Relaxed structures from a DFT study of interstitial Ge in Ge (Fd-3m)

They can include metastable forms and reference structures, such as a clean host or a free molecule. Learned potentials proposed many of the starting structures, and made any amorphous part.

A periodic cell (Ge217), relaxed in HSE06:
217
Lattice="-16.9712 0.0001 0 -0.0001 16.9732 0 0 0 -16.9735" pbc="T T T"
Ge -16.766 4.038 -16.869
Ge -1.62 5.863 -16.869
Ge -16.222 0.694 -16.295
Ge -10.595 0.696 -16.266
Ge -4.956 0.701 -16.261
Ge -13.422 3.493 -16.295
Ge -7.781 3.536 -16.265
Ge -10.604 6.365 -16.265
Ge -4.963 6.407 -16.295
Ge -13.43 9.2 -16.261
Ge -7.791 9.204 -16.266
Ge -2.164 9.207 -16.295
Ge -16.264 12.025 -16.265
Ge -10.605 12.025 -16.265
Ge -4.961 12.035 -16.266
Ge -13.425 14.839 -16.266
Ge -7.781 14.849 -16.265
Ge -2.122 14.849 -16.265
Ge -2.24 3.417 -16.149
Ge -16.145 6.484 -16.149
Ge -12.008 2.111 -14.853
Ge -6.377 7.79 -14.853
Ge -3.546 10.621 -14.853
Ge -14.839 16.253 -14.853
Ge -6.373 2.118 -14.848
Ge -0.676 2.052 -14.81
Ge -14.78 4.919 -14.81
Ge -9.193 4.95 -14.848
Ge -3.606 4.982 -14.81
Ge -12.012 7.783 -14.848
Ge -0.739 7.849 -14.81
Ge -14.846 10.617 -14.848
Ge -9.196 10.614 -14.847
Ge -12.016 13.433 -14.847
Ge -6.37 13.441 -14.847
Ge -0.707 13.437 -14.848
Ge -9.189 16.26 -14.847
Ge -3.539 16.257 -14.848
Ge -13.433 0.705 -13.439
Ge -7.78 0.701 -13.434
Ge -2.13 0.665 -13.403
Ge -16.262 3.534 -13.42
Ge -10.604 3.534 -13.434
Ge -4.993 3.528 -13.403
Ge -13.393 6.373 -13.403
Ge -7.782 6.367 -13.434
Ge -2.124 6.367 -13.42
Ge -16.256 9.236 -13.403
Ge -10.606 9.2 -13.434
Ge -4.952 9.196 -13.439
Ge -13.43 12.024 -13.434
Ge -7.779 12.024 -13.435
Ge -2.124 12.025 -13.434
Ge -16.262 14.848 -13.434
Ge -10.606 14.851 -13.435
Ge -4.956 14.85 -13.434
Ge -14.844 2.116 -12.013
Ge -9.192 2.119 -12.021
Ge -3.541 2.116 -12.02
Ge -11.997 4.948 -11.998
Ge -6.389 4.953 -11.998
Ge -0.707 4.95 -12.009
Ge -14.845 7.785 -12.02
Ge -9.194 7.782 -12.021
Ge -3.541 7.785 -12.013
Ge -12.023 10.606 -12.018
Ge -6.365 10.609 -12.022
Ge -0.71 10.633 -11.998
Ge -14.847 13.436 -12.021
Ge -9.193 13.437 -12.021
Ge -3.538 13.438 -12.021
Ge -0.704 16.241 -11.999
Ge -12.021 16.265 -12.022
Ge -6.362 16.268 -12.018
Ge -16.262 0.701 -10.602
Ge -10.606 0.705 -10.608
Ge -4.949 0.708 -10.603
Ge -13.43 3.534 -10.602
Ge -7.792 3.534 -10.594
Ge -2.127 3.531 -10.606
Ge -16.259 6.37 -10.606
Ge -10.593 6.367 -10.594
Ge -4.956 6.366 -10.603
Ge -13.437 9.193 -10.602
Ge -7.779 9.196 -10.608
Ge -2.123 9.2 -10.602
Ge -16.262 12.036 -10.594
Ge -10.607 12.023 -10.609
Ge -4.952 12.023 -10.608
Ge -2.124 14.838 -10.594
Ge -13.433 14.851 -10.608
Ge -7.778 14.852 -10.609
Ge -12.018 2.118 -9.191
Ge -6.364 2.123 -9.193
Ge -0.707 2.119 -9.193
Ge -14.848 4.95 -9.193
Ge -9.193 4.95 -9.18
Ge -3.538 4.951 -9.193
Ge -12.022 7.778 -9.193
Ge -6.368 7.783 -9.191
Ge -0.708 7.781 -9.193
Ge -14.851 10.608 -9.193
Ge -9.194 10.609 -9.195
Ge -3.539 10.612 -9.191
Ge -12.021 13.435 -9.195
Ge -6.365 13.439 -9.195
Ge -0.707 13.437 -9.18
Ge -14.846 16.262 -9.191
Ge -9.191 16.265 -9.195
Ge -3.534 16.266 -9.193
Ge -13.432 0.704 -7.779
Ge -7.774 0.706 -7.784
Ge -2.118 0.704 -7.779
Ge -16.263 3.535 -7.78
Ge -10.606 3.534 -7.778
Ge -4.953 3.539 -7.779
Ge -13.433 6.362 -7.779
Ge -7.78 6.367 -7.778
Ge -2.122 6.366 -7.78
Ge -16.267 9.197 -7.779
Ge -10.612 9.195 -7.784
Ge -4.953 9.197 -7.779
Ge -13.435 12.018 -7.784
Ge -7.78 12.024 -7.782
Ge -2.124 12.024 -7.778
Ge -10.605 14.85 -7.782
Ge -16.262 14.85 -7.778
Ge -4.951 14.856 -7.784
Ge -14.848 2.119 -6.367
Ge -9.185 2.12 -6.373
Ge -3.537 2.12 -6.371
Ge -12.017 4.946 -6.367
Ge -6.369 4.955 -6.368
Ge -0.707 4.95 -6.367
Ge -14.849 7.78 -6.371
Ge -9.201 7.781 -6.373
Ge -3.538 7.781 -6.367
Ge -12.023 10.606 -6.367
Ge -6.368 10.612 -6.367
Ge -0.712 10.613 -6.367
Ge -14.849 13.429 -6.373
Ge -9.193 13.437 -6.366
Ge -3.537 13.445 -6.373
Ge -12.018 16.262 -6.367
Ge -6.363 16.268 -6.367
Ge -0.703 16.261 -6.367
Ge -16.256 0.696 -4.957
Ge -10.592 0.703 -4.964
Ge -4.948 0.709 -4.952
Ge -13.424 3.528 -4.957
Ge -7.779 3.537 -4.955
Ge -2.124 3.533 -4.958
Ge -16.262 6.367 -4.958
Ge -10.607 6.364 -4.955
Ge -4.962 6.373 -4.958
Ge -13.438 9.192 -4.952
Ge -7.794 9.197 -4.964
Ge -2.13 9.205 -4.958
Ge -16.265 12.023 -4.955
Ge -10.609 12.02 -4.955
Ge -4.954 12.037 -4.964
Ge -13.432 14.836 -4.964
Ge -7.777 14.854 -4.955
Ge -2.121 14.851 -4.955
Ge -12.001 2.11 -3.55
Ge -0.711 2.105 -3.559
Ge -3.552 4.947 -3.559
Ge -14.833 4.954 -3.559
Ge -6.384 7.791 -3.55
Ge -0.704 7.796 -3.559
Ge -3.548 10.628 -3.55
Ge -14.838 16.246 -3.55
Ge -6.366 2.122 -3.541
Ge -9.193 4.95 -3.541
Ge -12.019 7.778 -3.541
Ge -14.851 10.61 -3.541
Ge -9.198 10.61 -3.539
Ge -12.02 13.432 -3.539
Ge -6.366 13.442 -3.539
Ge -0.707 13.437 -3.541
Ge -9.188 16.264 -3.539
Ge -3.535 16.264 -3.541
Ge -13.348 0.619 -2.157
Ge -16.202 3.474 -2.197
Ge -2.184 6.427 -2.198
Ge -5.038 9.282 -2.158
Ge -7.776 0.706 -2.123
Ge -2.108 0.692 -2.13
Ge -10.602 3.531 -2.128
Ge -4.965 3.55 -2.13
Ge -13.421 6.351 -2.129
Ge -7.784 6.37 -2.127
Ge -16.278 9.208 -2.13
Ge -10.61 9.194 -2.123
Ge -13.435 12.02 -2.123
Ge -7.799 12.043 -2.129
Ge -2.126 12.027 -2.128
Ge -16.259 14.846 -2.127
Ge -10.587 14.831 -2.129
Ge -4.951 14.854 -2.123
Ge -14.759 2.031 -0.8
Ge -3.626 7.87 -0.8
Ge -9.19 2.119 -0.709
Ge -3.562 2.095 -0.748
Ge -12.011 4.941 -0.704
Ge -6.374 4.959 -0.704
Ge -14.824 7.806 -0.748
Ge -9.195 7.782 -0.708
Ge -12.018 10.612 -0.706
Ge -0.716 10.618 -0.704
Ge -6.409 10.653 -0.702
Ge -14.848 13.434 -0.708
Ge -9.193 13.437 -0.706
Ge -3.538 13.44 -0.709
Ge -11.977 16.221 -0.702
Ge -6.368 16.262 -0.706
Ge -0.698 16.256 -0.704

A periodic cell (Ge217, charge +1, net moment 1 μB), relaxed in HSE06:
217
Lattice="-16.9712 0.0001 0 -0.0001 16.9732 0 0 0 -16.9735" pbc="T T T"
Ge -16.585 3.858 -16.794
Ge -16.224 0.674 -16.293
Ge -10.592 0.696 -16.267
Ge -4.958 0.705 -16.26
Ge -13.402 3.496 -16.293
Ge -7.784 3.536 -16.264
Ge -10.601 6.367 -16.264
Ge -4.965 6.389 -16.283
Ge -13.434 9.202 -16.26
Ge -7.788 9.202 -16.266
Ge -2.146 9.209 -16.283
Ge -16.264 12.028 -16.264
Ge -10.605 12.022 -16.265
Ge -4.958 12.032 -16.266
Ge -13.424 14.836 -16.267
Ge -7.778 14.849 -16.265
Ge -2.124 14.845 -16.264
Ge -2.27 3.475 -16.15
Ge -16.202 6.513 -16.149
Ge -12.009 7.789 -14.854
Ge -6.374 7.789 -14.85
Ge -3.546 10.618 -14.85
Ge -3.546 16.254 -14.854
Ge -12.002 2.104 -14.844
Ge -6.373 2.122 -14.847
Ge -0.687 2.064 -14.816
Ge -14.792 4.93 -14.816
Ge -9.193 4.951 -14.848
Ge -3.613 4.994 -14.78
Ge -0.751 7.857 -14.78
Ge -14.851 10.618 -14.847
Ge -9.194 10.613 -14.848
Ge -12.015 13.431 -14.846
Ge -6.369 13.438 -14.848
Ge -0.708 13.437 -14.848
Ge -14.833 16.247 -14.844
Ge -9.187 16.259 -14.846
Ge -13.43 0.702 -13.433
Ge -7.78 0.703 -13.433
Ge -2.145 0.669 -13.411
Ge -16.26 3.532 -13.411
Ge -10.602 3.535 -13.433
Ge -4.997 3.53 -13.394
Ge -13.397 6.389 -13.411
Ge -7.783 6.369 -13.435
Ge -2.126 6.369 -13.404
Ge -16.259 9.241 -13.394
Ge -10.605 9.203 -13.434
Ge -4.954 9.198 -13.436
Ge -13.432 12.024 -13.432
Ge -7.78 12.024 -13.436
Ge -2.126 12.027 -13.435
Ge -16.263 14.846 -13.433
Ge -10.605 14.849 -13.435
Ge -4.959 14.849 -13.434
Ge -14.841 2.112 -12.008
Ge -9.192 2.119 -12.018
Ge -3.542 2.121 -12.016
Ge -12.007 4.947 -12.008
Ge -0.706 4.949 -12.003
Ge -6.393 4.96 -11.994
Ge -14.85 7.786 -12.016
Ge -9.196 7.784 -12.022
Ge -3.547 7.79 -12.006
Ge -12.023 10.608 -12.019
Ge -6.367 10.611 -12.022
Ge -0.717 10.637 -11.994
Ge -14.848 13.436 -12.018
Ge -9.192 13.436 -12.021
Ge -3.54 13.44 -12.022
Ge -12.018 16.262 -12.019
Ge -6.364 16.267 -12.019
Ge -0.704 16.251 -12.008
Ge -16.264 0.702 -10.602
Ge -10.606 0.705 -10.607
Ge -4.951 0.706 -10.604
Ge -13.43 3.536 -10.602
Ge -7.793 3.534 -10.592
Ge -2.126 3.531 -10.601
Ge -16.26 6.37 -10.601
Ge -10.601 6.368 -10.602
Ge -4.958 6.369 -10.598
Ge -13.435 9.195 -10.604
Ge -7.781 9.197 -10.609
Ge -2.125 9.202 -10.598
Ge -16.262 12.037 -10.592
Ge -10.607 12.023 -10.609
Ge -4.953 12.025 -10.609
Ge -13.433 14.85 -10.607
Ge -2.125 14.845 -10.602
Ge -7.779 14.851 -10.609
Ge -12.018 2.119 -9.192
Ge -6.363 2.122 -9.194
Ge -0.707 2.119 -9.192
Ge -14.847 4.95 -9.192
Ge -9.199 4.951 -9.187
Ge -3.539 4.951 -9.192
Ge -12.022 7.779 -9.194
Ge -6.372 7.785 -9.19
Ge -0.708 7.783 -9.192
Ge -14.851 10.607 -9.194
Ge -9.194 10.609 -9.195
Ge -3.542 10.615 -9.19
Ge -12.02 13.435 -9.195
Ge -6.366 13.438 -9.195
Ge -0.708 13.443 -9.187
Ge -14.847 16.262 -9.192
Ge -9.19 16.264 -9.195
Ge -3.535 16.266 -9.194
Ge -13.432 0.704 -7.781
Ge -7.772 0.705 -7.786
Ge -2.119 0.703 -7.78
Ge -16.262 3.534 -7.781
Ge -10.606 3.534 -7.78
Ge -4.952 3.537 -7.779
Ge -13.431 6.363 -7.78
Ge -7.788 6.369 -7.783
Ge -2.124 6.367 -7.783
Ge -16.265 9.196 -7.779
Ge -10.61 9.194 -7.784
Ge -4.957 9.201 -7.78
Ge -13.433 12.016 -7.786
Ge -7.78 12.024 -7.782
Ge -2.126 12.031 -7.783
Ge -10.604 14.849 -7.784
Ge -16.262 14.851 -7.78
Ge -4.95 14.854 -7.784
Ge -14.847 2.119 -6.369
Ge -9.183 2.119 -6.379
Ge -3.537 2.117 -6.37
Ge -12.015 4.948 -6.369
Ge -6.377 4.952 -6.378
Ge -0.707 4.95 -6.373
Ge -14.845 7.781 -6.37
Ge -9.201 7.781 -6.369
Ge -3.54 7.783 -6.374
Ge -12.021 10.606 -6.369
Ge -6.369 10.613 -6.365
Ge -0.709 10.62 -6.378
Ge -14.848 13.427 -6.379
Ge -9.192 13.437 -6.367
Ge -3.538 13.445 -6.369
Ge -12.017 16.262 -6.371
Ge -6.362 16.265 -6.369
Ge -0.705 16.259 -6.369
Ge -16.255 0.694 -4.962
Ge -10.587 0.7 -4.971
Ge -4.949 0.707 -4.953
Ge -13.422 3.526 -4.962
Ge -7.782 3.537 -4.959
Ge -2.117 3.531 -4.962
Ge -16.26 6.36 -4.963
Ge -10.609 6.365 -4.952
Ge -4.973 6.377 -4.973
Ge -13.435 9.193 -4.953
Ge -7.79 9.197 -4.959
Ge -2.134 9.216 -4.973
Ge -16.265 12.026 -4.959
Ge -10.607 12.019 -4.957
Ge -4.954 12.034 -4.959
Ge -13.428 14.831 -4.971
Ge -7.775 14.851 -4.957
Ge -2.122 14.853 -4.952
Ge -11.991 2.114 -3.56
Ge -0.717 2.092 -3.558
Ge -3.579 4.926 -3.583
Ge -14.821 4.96 -3.558
Ge -0.683 7.822 -3.583
Ge -14.842 16.235 -3.561
Ge -6.373 2.117 -3.547
Ge -9.191 4.951 -3.542
Ge -12.021 7.782 -3.537
Ge -6.38 7.789 -3.545
Ge -14.846 10.617 -3.547
Ge -9.197 10.609 -3.539
Ge -3.545 10.623 -3.545
Ge -12.017 13.43 -3.542
Ge -6.366 13.441 -3.539
Ge -0.708 13.435 -3.542
Ge -9.186 16.261 -3.542
Ge -3.539 16.265 -3.537
Ge -2.265 6.508 -2.279
Ge -13.318 0.589 -2.19
Ge -16.169 3.441 -2.218
Ge -7.778 0.704 -2.125
Ge -2.114 0.694 -2.12
Ge -10.597 3.531 -2.129
Ge -4.978 3.545 -2.13
Ge -13.423 6.357 -2.12
Ge -7.785 6.371 -2.127
Ge -16.273 9.222 -2.13
Ge -10.609 9.196 -2.122
Ge -5.018 9.261 -2.144
Ge -13.433 12.023 -2.125
Ge -7.79 12.034 -2.129
Ge -2.128 12.029 -2.127
Ge -16.259 14.842 -2.129
Ge -10.578 14.822 -2.133
Ge -4.953 14.853 -2.122
Ge -14.714 1.986 -0.804
Ge -9.189 2.118 -0.709
Ge -3.566 2.109 -0.743
Ge -12.003 4.946 -0.709
Ge -6.379 4.958 -0.705
Ge -14.837 7.81 -0.744
Ge -9.195 7.783 -0.709
Ge -3.618 7.861 -0.745
Ge -12.02 10.611 -0.708
Ge -6.399 10.642 -0.702
Ge -0.715 10.623 -0.705
Ge -14.847 13.433 -0.709
Ge -9.185 13.429 -0.705
Ge -3.54 13.439 -0.709
Ge -11.965 16.21 -0.7
Ge -0.703 16.248 -0.709
Ge -6.368 16.265 -0.708
Ge -1.349 5.593 -0.253

A periodic cell (Ge217, charge +2), relaxed in HSE06:
217
Lattice="-16.9712 0.0001 0 -0.0001 16.9732 0 0 0 -16.9735" pbc="T T T"
Ge -16.269 0.638 -16.267
Ge -10.595 0.705 -16.272
Ge -4.97 0.705 -16.264
Ge -16.269 3.541 -16.269
Ge -13.366 3.541 -16.267
Ge -7.783 3.541 -16.268
Ge -2.201 3.541 -16.268
Ge -16.269 6.444 -16.268
Ge -10.595 6.376 -16.264
Ge -4.971 6.377 -16.271
Ge -13.433 9.214 -16.264
Ge -7.783 9.203 -16.268
Ge -2.133 9.215 -16.271
Ge -16.268 12.027 -16.268
Ge -10.607 12.028 -16.268
Ge -4.959 12.028 -16.268
Ge -13.433 14.84 -16.272
Ge -2.133 14.84 -16.264
Ge -7.783 14.852 -16.268
Ge -6.376 2.124 -14.851
Ge -9.189 4.957 -14.851
Ge -11.994 7.815 -14.864
Ge -14.852 10.621 -14.851
Ge -9.19 10.62 -14.853
Ge -6.376 13.435 -14.853
Ge -0.714 13.434 -14.851
Ge -3.571 16.239 -14.864
Ge -0.804 2.035 -14.762
Ge -11.998 2.102 -14.829
Ge -14.763 5.047 -14.762
Ge -3.568 4.98 -14.829
Ge -6.374 7.792 -14.849
Ge -0.736 7.812 -14.829
Ge -3.548 10.618 -14.849
Ge -12.018 13.437 -14.849
Ge -14.83 16.243 -14.829
Ge -9.192 16.263 -14.849
Ge -13.428 0.7 -13.427
Ge -7.784 0.708 -13.435
Ge -16.269 3.541 -13.365
Ge -10.596 3.544 -13.433
Ge -4.97 3.537 -13.433
Ge -7.782 6.373 -13.435
Ge -2.138 6.382 -13.427
Ge -16.265 9.214 -13.432
Ge -10.595 9.215 -13.43
Ge -4.959 9.203 -13.436
Ge -13.436 12.029 -13.435
Ge -7.783 12.028 -13.435
Ge -2.13 12.026 -13.435
Ge -16.272 14.841 -13.433
Ge -4.971 14.84 -13.43
Ge -10.608 14.852 -13.436
Ge -2.217 0.62 -13.348
Ge -13.349 6.461 -13.348
Ge -14.83 2.103 -11.998
Ge -9.192 2.122 -12.018
Ge -3.571 2.137 -11.994
Ge -11.995 4.944 -11.994
Ge -6.374 4.96 -12.017
Ge -0.736 4.98 -11.997
Ge -14.865 7.815 -11.994
Ge -9.192 7.788 -12.021
Ge -3.551 7.795 -12.014
Ge -12.022 10.618 -12.02
Ge -6.371 10.615 -12.021
Ge -0.716 10.618 -12.017
Ge -14.85 13.437 -12.018
Ge -9.196 13.44 -12.021
Ge -3.544 13.437 -12.021
Ge -0.701 16.24 -11.994
Ge -12.016 16.261 -12.014
Ge -6.374 16.267 -12.021
Ge -16.272 0.706 -10.594
Ge -10.607 0.71 -10.606
Ge -4.97 0.703 -10.593
Ge -13.434 3.544 -10.594
Ge -7.783 3.54 -10.606
Ge -2.133 3.537 -10.595
Ge -16.265 6.376 -10.595
Ge -10.595 6.378 -10.594
Ge -4.959 6.372 -10.606
Ge -13.431 9.215 -10.593
Ge -7.782 9.202 -10.607
Ge -2.128 9.203 -10.606
Ge -16.268 12.027 -10.606
Ge -10.609 12.029 -10.607
Ge -4.958 12.026 -10.607
Ge -2.134 14.84 -10.594
Ge -13.438 14.852 -10.606
Ge -7.785 14.854 -10.607
Ge -12.019 2.122 -9.19
Ge -6.375 2.126 -9.189
Ge -0.713 2.125 -9.188
Ge -14.853 4.957 -9.188
Ge -9.19 4.955 -9.189
Ge -3.547 4.959 -9.19
Ge -12.022 7.787 -9.191
Ge -6.371 7.787 -9.194
Ge -0.716 7.791 -9.19
Ge -14.854 10.62 -9.188
Ge -9.196 10.614 -9.194
Ge -3.543 10.615 -9.194
Ge -12.023 13.44 -9.193
Ge -6.37 13.441 -9.194
Ge -0.711 13.435 -9.189
Ge -14.85 16.264 -9.19
Ge -9.196 16.268 -9.193
Ge -3.543 16.267 -9.191
Ge -13.437 0.709 -7.782
Ge -7.783 0.708 -7.781
Ge -2.129 0.708 -7.78
Ge -16.269 3.541 -7.781
Ge -10.607 3.541 -7.781
Ge -4.959 3.541 -7.781
Ge -13.436 6.373 -7.78
Ge -7.783 6.373 -7.781
Ge -2.13 6.373 -7.783
Ge -16.269 9.203 -7.781
Ge -10.609 9.201 -7.779
Ge -4.958 9.202 -7.782
Ge -13.436 12.027 -7.781
Ge -7.783 12.028 -7.781
Ge -2.13 12.027 -7.781
Ge -16.269 14.852 -7.781
Ge -10.609 14.854 -7.782
Ge -4.957 14.854 -7.779
Ge -14.853 2.125 -6.374
Ge -9.19 2.127 -6.374
Ge -3.547 2.122 -6.372
Ge -12.019 4.959 -6.371
Ge -6.376 4.955 -6.374
Ge -0.714 4.957 -6.374
Ge -14.85 7.791 -6.372
Ge -9.195 7.787 -6.369
Ge -3.544 7.787 -6.372
Ge -12.023 10.615 -6.368
Ge -6.37 10.614 -6.368
Ge -0.712 10.62 -6.374
Ge -14.855 13.435 -6.374
Ge -9.197 13.441 -6.368
Ge -3.543 13.44 -6.369
Ge -12.023 16.268 -6.371
Ge -6.371 16.268 -6.368
Ge -0.716 16.264 -6.371
Ge -16.265 0.706 -4.968
Ge -10.595 0.704 -4.969
Ge -4.958 0.71 -4.956
Ge -13.434 3.537 -4.967
Ge -7.783 3.541 -4.957
Ge -2.132 3.545 -4.968
Ge -16.272 6.376 -4.968
Ge -10.607 6.371 -4.956
Ge -4.971 6.378 -4.969
Ge -13.438 9.202 -4.956
Ge -7.785 9.201 -4.956
Ge -2.135 9.215 -4.969
Ge -16.268 12.027 -4.957
Ge -10.609 12.026 -4.955
Ge -4.957 12.029 -4.956
Ge -13.432 14.84 -4.969
Ge -7.782 14.854 -4.955
Ge -2.128 14.852 -4.956
Ge -11.995 2.138 -3.568
Ge -0.736 2.102 -3.564
Ge -3.571 4.944 -3.568
Ge -14.83 4.979 -3.564
Ge -0.701 7.815 -3.568
Ge -14.866 16.24 -3.568
Ge -6.374 2.122 -3.545
Ge -9.192 4.959 -3.545
Ge -12.015 7.794 -3.548
Ge -6.373 7.788 -3.542
Ge -14.85 10.618 -3.545
Ge -9.196 10.615 -3.541
Ge -3.544 10.618 -3.542
Ge -12.023 13.437 -3.541
Ge -6.371 13.44 -3.541
Ge -0.716 13.436 -3.545
Ge -9.193 16.267 -3.541
Ge -3.55 16.26 -3.548
Ge -13.349 0.621 -2.215
Ge -16.268 3.541 -2.196
Ge -2.218 6.462 -2.215
Ge -7.782 0.708 -2.127
Ge -2.138 0.7 -2.135
Ge -10.596 3.537 -2.129
Ge -4.971 3.545 -2.129
Ge -13.428 6.382 -2.135
Ge -7.784 6.374 -2.127
Ge -16.272 9.215 -2.129
Ge -10.608 9.203 -2.126
Ge -4.971 9.215 -2.132
Ge -13.436 12.026 -2.127
Ge -7.783 12.028 -2.128
Ge -2.13 12.028 -2.127
Ge -16.265 14.84 -2.129
Ge -10.595 14.84 -2.132
Ge -4.959 14.852 -2.126
Ge -14.762 2.034 -0.8
Ge -0.804 5.048 -0.8
Ge -9.189 2.125 -0.711
Ge -3.568 2.102 -0.733
Ge -11.998 4.98 -0.733
Ge -6.377 4.957 -0.71
Ge -14.83 7.812 -0.733
Ge -9.192 7.792 -0.713
Ge -3.571 7.815 -0.698
Ge -12.019 10.618 -0.713
Ge -6.376 10.62 -0.709
Ge -0.714 10.621 -0.71
Ge -14.852 13.434 -0.711
Ge -9.19 13.435 -0.709
Ge -3.548 13.436 -0.713
Ge -11.995 16.24 -0.698
Ge -0.736 16.243 -0.733
Ge -6.374 16.264 -0.713
